Relaxed structures: P6/mmm ThNi2(10-10) on Pm-3m CsPbF3(110)

6 cells of ThNi2(10-10) on 3 of CsPbF3(110), with [1-210] along [1-11]; the film is strained by +4.3% and +2.3% in the plane and −4.2% along its normal. The learned potential PET-MAD placed the film on the substrate, for up to three pairs of terminations. DFT then relaxed up to 6 Å on each side of the interface, with the rest of the substrate held and the rest of the film rigid, and the same atoms of each slab alone.

The interface (18 Cs, 54 F, 48 Ni, 18 Pb and 24 Th atoms), relaxed in r2SCAN+rVV10:
162
Lattice="4.8015 6.7903 0 -9.603 6.7903 0 0 0 46.08" pbc="T T F"
F -2.401 2.374 6.513
F -7.203 9.165 6.513
F -2.401 9.165 6.513
Pb -7.207 7.036 7.236
Pb -2.405 7.036 7.236
Pb 2.396 7.036 7.236
Cs -4.803 3.562 7.53
Cs -0.001 3.562 7.53
Cs -4.803 10.352 7.53
F 0.002 0.367 7.622
F -4.8 7.157 7.622
F 0.002 7.157 7.622
F -7.217 5.195 8.944
F -2.416 5.195 8.944
F 2.386 5.195 8.944
F -7.204 8.141 9.157
F -2.403 8.141 9.157
F 2.399 8.141 9.157
Pb -2.393 3.429 10.628
Pb 2.408 3.43 10.628
Pb -2.393 10.22 10.628
Cs 0.004 0.016 10.678
Cs -4.798 6.806 10.678
Cs 0.004 6.806 10.678
F -4.784 3.486 10.834
F 0.018 3.486 10.834
F -4.784 10.277 10.834
F -2.401 1.698 12.315
F -7.202 5.093 12.315
F -2.401 5.093 12.315
F 2.401 5.093 12.315
F -7.202 8.488 12.315
F -2.401 8.488 12.315
F 0 0 14.012
Cs -4.801 3.395 14.012
Cs 0 3.395 14.012
Pb -7.202 6.79 14.012
F -4.802 6.79 14.012
Pb -2.401 6.79 14.012
F 0 6.79 14.012
Pb 2.401 6.79 14.012
Cs -4.801 10.185 14.012
F -2.401 1.698 15.71
F -7.202 5.093 15.71
F -2.401 5.093 15.71
F 2.401 5.093 15.71
F -7.202 8.488 15.71
F -2.401 8.488 15.71
Cs 0 0 17.407
F -4.801 3.395 17.407
Pb -2.401 3.395 17.407
F 0 3.395 17.407
Pb 2.401 3.395 17.407
Cs -4.802 6.79 17.407
Cs 0 6.79 17.407
F -4.801 10.185 17.407
Pb -2.401 10.185 17.407
F -2.401 1.698 19.105
F -7.202 5.093 19.105
F -2.401 5.093 19.105
F 2.401 5.093 19.105
F -7.202 8.488 19.105
F -2.401 8.488 19.105
F 0.201 0.625 20.284
Cs -4.754 10.086 20.442
Cs -0.02 3.539 20.584
F 0.3 7.047 20.643
Pb -7.304 6.76 20.815
Pb -2.251 6.883 20.796
Pb 2.576 6.878 20.788
F -4.611 7.146 20.832
Cs -4.414 3.535 21.228
F -1.96 8.755 22.181
F -3.958 12.223 22.152
F -2.167 1.861 22.26
F 1.617 5.007 22.615
F -7.189 8.919 22.623
F -2.694 5.694 22.843
Cs -0.216 6.838 23.83
Cs -4.138 7.948 23.759
Cs 0.037 0.694 23.926
Pb -6.788 10.636 24.055
F 0.864 3.382 25.315
F -6.487 8.49 25.534
F -4.499 11.27 25.524
F 2.404 6.068 25.564
Pb -3.198 2.915 25.722
Pb -5.581 4.906 25.748
F -1.044 5.21 26.273
F -2.078 7.653 26.381
Th 0.081 3.564 27.477
Th -2.956 5.814 27.643
Th 2.494 6.961 27.613
Th -3.971 11.434 27.634
Th -6.4 7.945 27.674
Th -0.857 9.055 27.842
Ni 0.439 0.659 28.422
Ni -2.669 2.943 28.419
Ni -5.955 5.17 28.452
Ni 2.812 4.063 28.682
Ni -3.746 8.693 28.811
Ni -0.173 6.321 28.929
Ni 1.614 2.318 29.698
Ni -1.527 4.595 29.713
Ni 4.053 5.802 29.715
Ni -4.783 6.815 29.738
Ni 0.983 8.146 29.799
Ni -2.348 10.334 29.77
Th -1.117 1.826 30.852
Th -4.325 4.077 30.908
Th 1.289 5.191 30.936
Th -7.554 6.308 30.901
Th -5.183 9.719 30.941
Th -1.948 7.453 31.007
Ni 1.653 2.356 32.021
Ni -1.539 4.625 32.049
Ni 4.075 5.763 32.032
Ni -4.737 6.891 32.052
Ni 0.856 8.02 32.087
Ni -2.349 10.292 32.072
Ni 0.457 0.668 33.108
Ni -2.744 2.931 33.108
Ni 2.858 4.063 33.108
Ni -5.945 5.195 33.108
Ni -0.343 6.326 33.108
Ni -3.544 8.59 33.108
Th 0.058 3.494 34.263
Th -3.143 5.758 34.263
Th 2.459 6.889 34.263
Th -6.344 8.021 34.263
Th -0.742 9.153 34.263
Th -3.943 11.416 34.263
Ni 0.448 0.66 35.396
Ni -2.753 2.923 35.396
Ni 2.848 4.055 35.396
Ni -5.954 5.187 35.396
Ni -0.353 6.318 35.396
Ni -3.554 8.582 35.396
Ni 1.651 2.355 36.395
Ni -1.55 4.619 36.395
Ni 4.052 5.75 36.395
Ni -4.751 6.882 36.395
Ni 0.851 8.014 36.395
Ni -2.35 10.277 36.395
Th -1.141 1.788 37.709
Th -4.342 4.051 37.709
Th 1.26 5.183 37.709
Th -7.543 6.315 37.709
Th -1.941 7.447 37.709
Th -5.142 9.71 37.709
Ni 1.655 2.346 38.67
Ni -1.546 4.609 38.67
Ni 4.056 5.741 38.67
Ni -4.747 6.873 38.67
Ni 0.855 8.004 38.67
Ni -2.346 10.268 38.67
Ni 0.456 0.649 39.579
Ni -2.745 2.912 39.579
Ni 2.857 4.044 39.579
Ni -5.946 5.176 39.579
Ni -0.344 6.307 39.579
Ni -3.545 8.571 39.579

The strained slab of P6/mmm ThNi2(10-10) alone (48 Ni and 24 Th atoms), relaxed in r2SCAN+rVV10:
72
Lattice="4.8015 6.7903 0 -9.603 6.7903 0 0 0 25.6" pbc="T T F"
Th 0.073 3.498 6.894
Th -3.128 5.761 6.894
Th 2.474 6.893 6.894
Th -6.329 8.025 6.894
Th -0.727 9.157 6.894
Th -3.928 11.42 6.894
Ni 0.472 0.668 7.481
Ni -2.729 2.931 7.481
Ni 2.873 4.063 7.481
Ni -5.93 5.195 7.481
Ni -0.328 6.326 7.481
Ni -3.529 8.59 7.481
Ni 1.671 2.366 8.809
Ni -1.53 4.629 8.809
Ni 4.072 5.761 8.809
Ni -4.731 6.893 8.809
Ni 0.871 8.024 8.809
Ni -2.33 10.288 8.809
Th -1.128 1.803 10.007
Th -4.329 4.066 10.007
Th 1.273 5.198 10.007
Th -7.53 6.33 10.007
Th -1.928 7.461 10.007
Th -5.129 9.725 10.007
Ni 1.674 2.373 11.154
Ni -1.527 4.636 11.154
Ni 4.075 5.768 11.154
Ni -4.728 6.899 11.154
Ni 0.874 8.031 11.154
Ni -2.327 10.295 11.154
Ni 0.472 0.676 12.206
Ni -2.729 2.939 12.206
Ni 2.873 4.071 12.206
Ni -5.93 5.203 12.206
Ni -0.328 6.335 12.206
Ni -3.529 8.598 12.206
Th 0.073 3.503 13.361
Th -3.128 5.766 13.361
Th 2.474 6.898 13.361
Th -6.329 8.03 13.361
Th -0.727 9.161 13.361
Th -3.928 11.425 13.361
Ni 0.463 0.668 14.494
Ni -2.738 2.932 14.494
Ni 2.864 4.063 14.494
Ni -5.939 5.195 14.494
Ni -0.337 6.327 14.494
Ni -3.538 8.59 14.494
Ni 1.667 2.364 15.493
Ni -1.534 4.627 15.493
Ni 4.067 5.759 15.493
Ni -4.735 6.89 15.493
Ni 0.866 8.022 15.493
Ni -2.335 10.286 15.493
Th -1.126 1.796 16.807
Th -4.327 4.06 16.807
Th 1.275 5.191 16.807
Th -7.528 6.323 16.807
Th -1.926 7.455 16.807
Th -5.127 9.718 16.807
Ni -1.53 4.617 17.768
Ni -4.731 6.881 17.768
Ni 0.87 8.013 17.768
Ni -7.932 9.144 17.768
Ni -2.331 10.276 17.768
Ni -5.532 12.54 17.768
Ni -2.729 2.921 18.677
Ni -5.93 5.184 18.677
Ni -0.329 6.316 18.677
Ni -9.131 7.447 18.677
Ni -3.53 8.579 18.677
Ni -6.731 10.843 18.677

The interface (18 Cs, 54 F, 48 Ni, 18 Pb and 24 Th atoms), relaxed in r2SCAN+rVV10:
162
Lattice="4.8015 6.7903 0 -9.603 6.7903 0 0 0 46.08" pbc="T T F"
F -2.401 2.374 6.882
F -7.203 9.165 6.882
F -2.401 9.165 6.882
Pb -7.207 7.036 7.605
Pb -2.405 7.036 7.605
Pb 2.396 7.036 7.605
Cs -4.803 3.562 7.899
Cs -0.001 3.562 7.899
Cs -4.803 10.352 7.899
F 0.002 0.367 7.991
F -4.8 7.157 7.991
F 0.002 7.157 7.991
F -7.217 5.195 9.314
F -2.416 5.195 9.314
F 2.386 5.195 9.314
F -7.204 8.141 9.526
F -2.403 8.141 9.526
F 2.399 8.141 9.526
Cs 0.004 0.016 11.047
Pb -2.393 3.429 10.997
Pb 2.408 3.43 10.997
Cs -4.798 6.806 11.047
Cs 0.004 6.806 11.047
Pb -2.393 10.22 10.997
F -4.784 3.486 11.203
F 0.018 3.486 11.203
F -4.784 10.277 11.203
F -2.401 1.698 12.684
F -7.202 5.093 12.684
F -2.401 5.093 12.684
F 2.401 5.093 12.684
F -7.202 8.488 12.684
F -2.401 8.488 12.684
F 0 0 14.382
Cs -4.801 3.395 14.382
Cs 0 3.395 14.382
Pb -7.202 6.79 14.382
F -4.802 6.79 14.382
Pb -2.401 6.79 14.382
F 0 6.79 14.382
Pb 2.401 6.79 14.382
Cs -4.801 10.185 14.382
F -2.401 1.698 16.079
F -7.202 5.093 16.079
F -2.401 5.093 16.079
F 2.401 5.093 16.079
F -7.202 8.488 16.079
F -2.401 8.488 16.079
Cs 0 0 17.777
F -4.801 3.395 17.777
Pb -2.401 3.395 17.777
F 0 3.395 17.777
Pb 2.401 3.395 17.777
Cs -4.802 6.79 17.777
Cs 0 6.79 17.777
F -4.801 10.185 17.777
Pb -2.401 10.185 17.777
F -2.401 1.698 19.474
F -7.202 5.093 19.474
F -2.401 5.093 19.474
F 2.401 5.093 19.474
F -7.202 8.488 19.474
F -2.401 8.488 19.474
F -4.712 6.51 20.948
F 0.051 6.553 20.863
F -4.735 13.306 20.894
Cs 0.028 3.359 21.042
Pb -7.162 6.698 21.142
Pb -2.363 6.712 21.139
Pb 2.403 6.733 21.13
Cs -4.768 10.157 21.051
Cs -0.045 10.108 21.24
F -2.408 11.577 22.46
F 2.23 4.897 22.588
F -2.38 4.856 22.734
F 1.945 8.408 23.044
F -2.185 8.385 23.205
F -7.248 7.954 23.362
F -0.03 2.793 23.983
F -4.872 9.692 23.982
Cs -4.807 13.185 23.984
Cs -4.775 6.559 24.157
Cs -0.013 6.574 24.229
Pb -2.296 3.212 24.607
Pb -7.288 9.906 24.592
F -4.828 3.522 24.743
Pb -2.643 9.964 24.772
F -2.443 5.695 25.823
F 2.642 6.793 25.839
F -4.917 11.667 26.547
Ni -4.972 3.657 26.725
Ni -7.769 7.549 26.953
Ni 0.797 4.865 27.144
Ni -2.824 8.538 27.085
Ni -2.582 2.586 27.209
Ni -6.982 9.887 27.205
Th 3.078 6.1 27.902
Th -2.581 5.122 27.995
Th -3.267 10.893 28.082
Th -5.669 7.419 28.296
Th -0.238 8.434 28.268
Th 0.405 2.655 28.386
Ni -5.319 4.531 28.881
Ni 0.065 5.704 29.14
Ni -8.537 6.708 29.057
Ni -3.018 7.922 29.325
Ni -2.2 2.135 29.404
Ni -6.155 10.133 29.388
Ni -4.246 6.132 30.33
Ni -1.726 9.687 30.319
Ni -4.911 11.869 30.317
Ni -1.072 4.013 30.366
Ni 1.349 7.232 30.362
Ni -7.406 8.402 30.398
Th -0.64 1.056 31.529
Th -3.813 3.41 31.48
Th 1.794 4.519 31.502
Th -6.979 5.66 31.474
Th -1.429 6.787 31.499
Th -4.576 9.095 31.529
Ni -1.007 3.971 32.66
Ni -4.208 6.235 32.66
Ni 1.394 7.366 32.66
Ni -7.409 8.498 32.66
Ni -1.807 9.63 32.66
Ni -5.008 11.893 32.66
Ni -2.207 2.275 33.725
Ni -5.408 4.538 33.725
Ni 0.194 5.67 33.725
Ni -8.609 6.802 33.725
Ni -3.007 7.934 33.725
Ni -6.208 10.197 33.725
Th 0.592 2.832 34.831
Th -2.609 5.096 34.831
Th 2.992 6.228 34.831
Th -5.81 7.359 34.831
Th -0.209 8.491 34.831
Th -3.41 10.754 34.831
Ni -2.209 2.27 36.034
Ni -5.41 4.533 36.034
Ni 0.192 5.665 36.034
Ni -8.611 6.796 36.034
Ni -3.009 7.928 36.034
Ni -6.21 10.192 36.034
Ni -1.004 3.962 37.04
Ni -4.205 6.226 37.04
Ni 1.397 7.357 37.04
Ni -7.406 8.489 37.04
Ni -1.804 9.621 37.04
Ni -5.005 11.884 37.04
Th -0.611 1.117 38.249
Th -3.812 3.38 38.249
Th 1.79 4.512 38.249
Th -7.013 5.644 38.249
Th -1.411 6.775 38.249
Th -4.612 9.039 38.249
Ni -1.029 3.943 39.26
Ni -4.23 6.207 39.26
Ni 1.372 7.339 39.26
Ni -7.431 8.47 39.26
Ni -1.829 9.602 39.26
Ni -5.03 11.865 39.26

The strained slab of P6/mmm ThNi2(10-10) alone (48 Ni and 24 Th atoms), relaxed in r2SCAN+rVV10:
72
Lattice="4.8015 6.7903 0 -9.603 6.7903 0 0 0 25.6" pbc="T T F"
Ni -1.628 1.583 6.655
Ni -2.488 7.427 6.717
Ni -6.468 9.591 6.679
Ni -1.089 10.93 6.713
Ni -0.457 5.919 6.753
Ni -9.033 7.054 6.781
Th -5.908 7.25 7.808
Th -3.456 10.614 7.806
Th 0.578 2.745 7.869
Th -2.659 5 7.89
Th 2.96 6.117 7.876
Th -0.251 8.428 7.87
Ni -2.302 2.268 8.76
Ni -3.119 7.95 8.846
Ni -6.14 10.169 8.817
Ni -5.434 4.562 8.873
Ni 0.253 5.553 8.9
Ni -8.524 6.689 8.959
Ni -1.039 3.888 9.991
Ni -4.228 6.234 9.988
Ni 1.395 7.336 9.988
Ni -7.359 8.467 9.991
Ni -1.84 9.596 9.982
Ni -4.983 11.822 9.997
Th -3.801 3.389 11.141
Th 1.81 4.515 11.143
Th -6.99 5.646 11.148
Th -4.594 9.046 11.131
Th -0.596 1.111 11.175
Th -1.401 6.776 11.183
Ni -0.98 3.972 12.31
Ni -4.181 6.235 12.31
Ni 1.42 7.367 12.31
Ni -7.382 8.499 12.31
Ni -1.781 9.63 12.31
Ni -4.982 11.894 12.31
Ni -2.181 2.276 13.375
Ni -5.382 4.539 13.375
Ni 0.22 5.671 13.375
Ni -8.583 6.803 13.375
Ni -2.981 7.934 13.375
Ni -6.182 10.198 13.375
Th 0.618 2.833 14.481
Th -2.583 5.096 14.481
Th 3.019 6.228 14.481
Th -5.784 7.36 14.481
Th -0.182 8.492 14.481
Th -3.383 10.755 14.481
Ni -2.182 2.27 15.684
Ni -5.383 4.534 15.684
Ni 0.219 5.665 15.684
Ni -8.584 6.797 15.684
Ni -2.982 7.929 15.684
Ni -6.184 10.192 15.684
Ni -0.978 3.963 16.69
Ni -4.179 6.226 16.69
Ni 1.423 7.358 16.69
Ni -7.38 8.49 16.69
Ni -1.778 9.622 16.69
Ni -4.979 11.885 16.69
Th -0.585 1.117 17.899
Th -3.786 3.381 17.899
Th 1.816 4.513 17.899
Th -6.987 5.644 17.899
Th -1.385 6.776 17.899
Th -4.586 9.04 17.899
Ni -1.003 3.944 18.91
Ni -4.204 6.207 18.91
Ni 1.398 7.339 18.91
Ni -7.404 8.471 18.91
Ni -1.803 9.603 18.91
Ni -5.004 11.866 18.91

The interface (18 Cs, 54 F, 48 Ni, 18 Pb and 24 Th atoms), relaxed in r2SCAN+rVV10:
162
Lattice="4.8015 6.7903 0 -9.603 6.7903 0 0 0 44.8" pbc="T T F"
F -2.401 2.374 6.604
F -7.203 9.165 6.604
F -2.401 9.165 6.604
Pb -7.207 7.036 7.327
Pb -2.405 7.036 7.327
Pb 2.396 7.036 7.327
Cs -4.803 3.562 7.621
Cs -0.001 3.562 7.621
Cs -4.803 10.352 7.621
F 0.002 0.367 7.713
F -4.8 7.157 7.713
F 0.002 7.157 7.713
F -7.217 5.195 9.036
F -2.416 5.195 9.036
F 2.386 5.195 9.036
F -7.204 8.141 9.248
F -2.403 8.141 9.248
F 2.399 8.141 9.248
Pb -2.393 3.429 10.719
Pb 2.408 3.43 10.719
Pb -2.393 10.22 10.719
Cs 0.004 0.016 10.769
Cs -4.798 6.806 10.769
Cs 0.004 6.806 10.769
F -4.784 3.486 10.925
F 0.018 3.486 10.925
F -4.784 10.277 10.925
F -2.401 1.698 12.406
F -7.202 5.093 12.406
F -2.401 5.093 12.406
F 2.401 5.093 12.406
F -7.202 8.488 12.406
F -2.401 8.488 12.406
F 0 0 14.104
Cs -4.801 3.395 14.104
Cs 0 3.395 14.104
Pb -7.202 6.79 14.104
F -4.802 6.79 14.104
Pb -2.401 6.79 14.104
F 0 6.79 14.104
Pb 2.401 6.79 14.104
Cs -4.801 10.185 14.104
F -2.401 1.698 15.801
F -7.202 5.093 15.801
F -2.401 5.093 15.801
F 2.401 5.093 15.801
F -7.202 8.488 15.801
F -2.401 8.488 15.801
Cs 0 0 17.499
F -4.801 3.395 17.499
Pb -2.401 3.395 17.499
F 0 3.395 17.499
Pb 2.401 3.395 17.499
Cs -4.802 6.79 17.499
Cs 0 6.79 17.499
F -4.801 10.185 17.499
Pb -2.401 10.185 17.499
F -2.401 1.698 19.196
F -7.202 5.093 19.196
F -2.401 5.093 19.196
F 2.401 5.093 19.196
F -7.202 8.488 19.196
F -2.401 8.488 19.196
F 0.061 6.685 20.49
F -4.68 6.836 20.518
F -9.495 6.872 20.602
Cs -0.048 10.136 20.686
Cs 0.068 3.318 20.789
Pb -2.361 6.733 20.837
Cs -4.878 10.261 20.786
Pb -7.148 6.781 20.898
Pb 2.397 6.76 20.878
F -2.164 4.661 22.206
F 2.253 4.727 22.302
F -2.858 11.71 22.343
F 1.914 8.541 22.473
F -7.223 8.676 22.578
F -2.062 8.871 22.706
F -4.862 4.461 23.361
Cs -4.56 7.626 23.742
Cs 0.026 0.25 23.825
Cs -0.198 6.703 23.768
Pb -2.812 3.503 24.13
F -0.205 3.5 24.25
F -4.849 10.747 24.264
Pb -2.085 10.716 24.319
Pb 2.336 3.558 24.39
F -2.677 5.806 24.705
F 2.34 5.927 24.696
F -6.917 6.39 24.766
Ni -0.406 3.212 26.213
Ni -6.785 7.467 26.346
Ni -4.596 10.919 26.251
Ni -3.482 5.392 26.398
Ni 2.218 6.616 26.449
Ni -1.233 8.934 26.424
Ni -1.561 1.611 27.341
Ni -4.804 3.803 27.319
Ni -8.171 5.818 27.349
Ni -5.786 9.286 27.291
Ni 0.813 4.869 27.357
Ni -2.39 7.213 27.396
Th 1.164 2.013 28.269
Th -1.989 4.338 28.318
Th -5.246 6.541 28.329
Th 0.405 7.719 28.33
Th -2.882 9.95 28.3
Th 3.573 5.411 28.36
Ni -1.637 1.483 29.606
Ni -4.824 3.749 29.589
Ni 0.77 4.864 29.614
Ni -8.047 5.982 29.612
Ni -2.423 7.158 29.647
Ni -5.644 9.385 29.576
Ni -0.435 3.173 30.606
Ni -3.638 5.448 30.605
Ni 1.956 6.582 30.615
Ni -6.847 7.691 30.605
Ni -1.213 8.867 30.619
Ni -4.454 11.071 30.613
Th -0.028 0.349 31.761
Th -3.229 2.612 31.761
Th 2.372 3.744 31.761
Th -6.431 4.876 31.761
Th -0.829 6.007 31.761
Th -4.03 8.271 31.761
Ni -0.43 3.179 32.915
Ni -3.631 5.443 32.915
Ni 1.971 6.574 32.915
Ni -6.832 7.706 32.915
Ni -1.23 8.838 32.915
Ni -4.431 11.101 32.915
Ni -1.637 1.487 33.959
Ni -4.838 3.75 33.959
Ni 0.764 4.882 33.959
Ni -8.039 6.013 33.959
Ni -2.437 7.145 33.959
Ni -5.638 9.409 33.959
Th 1.169 2.046 35.061
Th -2.032 4.31 35.061
Th 3.57 5.441 35.061
Th -5.233 6.573 35.061
Th 0.369 7.705 35.061
Th -2.832 9.968 35.061
Ni -1.636 1.478 36.282
Ni -4.837 3.742 36.282
Ni 0.764 4.874 36.282
Ni -8.038 6.005 36.282
Ni -2.437 7.137 36.282
Ni -5.638 9.4 36.282
Ni -0.431 3.171 37.545
Ni -3.632 5.434 37.545
Ni 1.97 6.566 37.545
Ni -6.833 7.697 37.545
Ni -1.231 8.829 37.545
Ni -4.432 11.092 37.545
Th -0.027 0.344 38.191
Th -3.228 2.607 38.191
Th 2.373 3.739 38.191
Th -6.429 4.871 38.191
Th -0.828 6.003 38.191
Th -4.029 8.266 38.191

The strained slab of P6/mmm ThNi2(10-10) alone (48 Ni and 24 Th atoms), relaxed in r2SCAN+rVV10:
72
Lattice="4.8015 6.7903 0 -9.603 6.7903 0 0 0 25.6" pbc="T T F"
Ni 2.52 6.195 6.919
Ni -1.23 8.848 6.898
Ni -4.986 11.505 6.917
Ni -0.452 3.205 7.033
Ni -3.641 5.46 6.995
Ni -6.803 7.696 7.036
Ni -1.639 1.403 7.828
Ni 0.852 4.923 7.828
Ni -8.114 5.981 7.829
Ni -5.625 9.506 7.826
Ni -4.848 3.737 7.861
Ni -2.418 7.172 7.861
Th 0.412 7.692 8.703
Th -2.87 10.012 8.702
Th -2.033 4.328 8.843
Th 1.173 2.062 8.851
Th -5.228 6.587 8.854
Th 3.572 5.457 9.101
Ni -1.664 1.533 10.115
Ni -4.836 3.752 10.132
Ni 0.728 4.916 10.116
Ni -7.989 6.005 10.117
Ni -2.421 7.165 10.132
Ni -5.595 9.389 10.115
Ni -0.431 3.198 11.147
Ni -3.63 5.461 11.138
Ni 1.9 6.644 11.143
Ni -6.832 7.726 11.147
Ni -1.229 8.856 11.125
Ni -4.359 11.069 11.144
Th -0.028 0.37 12.281
Th -3.228 2.634 12.281
Th 2.373 3.765 12.281
Th -6.429 4.897 12.281
Th -0.828 6.029 12.281
Th -4.029 8.292 12.281
Ni -0.429 3.201 13.435
Ni -3.63 5.464 13.435
Ni 1.972 6.596 13.435
Ni -6.831 7.728 13.435
Ni -1.229 8.859 13.435
Ni -4.43 11.123 13.435
Ni -1.636 1.508 14.479
Ni -4.837 3.772 14.479
Ni 0.765 4.903 14.479
Ni -8.038 6.035 14.479
Ni -2.436 7.167 14.479
Ni -5.637 9.43 14.479
Th 1.17 2.068 15.581
Th -2.031 4.331 15.581
Th 3.571 5.463 15.581
Th -5.232 6.595 15.581
Th 0.37 7.726 15.581
Th -2.831 9.99 15.581
Ni -1.635 1.5 16.802
Ni -4.836 3.763 16.802
Ni 0.765 4.895 16.802
Ni -8.037 6.027 16.802
Ni -2.436 7.158 16.802
Ni -5.637 9.422 16.802
Ni -0.43 3.192 18.066
Ni -3.631 5.455 18.066
Ni 1.971 6.587 18.066
Ni -6.832 7.719 18.066
Ni -1.23 8.851 18.066
Ni -4.431 11.114 18.066
Th -0.026 0.365 18.711
Th -3.227 2.629 18.711
Th 2.374 3.76 18.711
Th -6.428 4.892 18.711
Th -0.827 6.024 18.711
Th -4.028 8.287 18.711
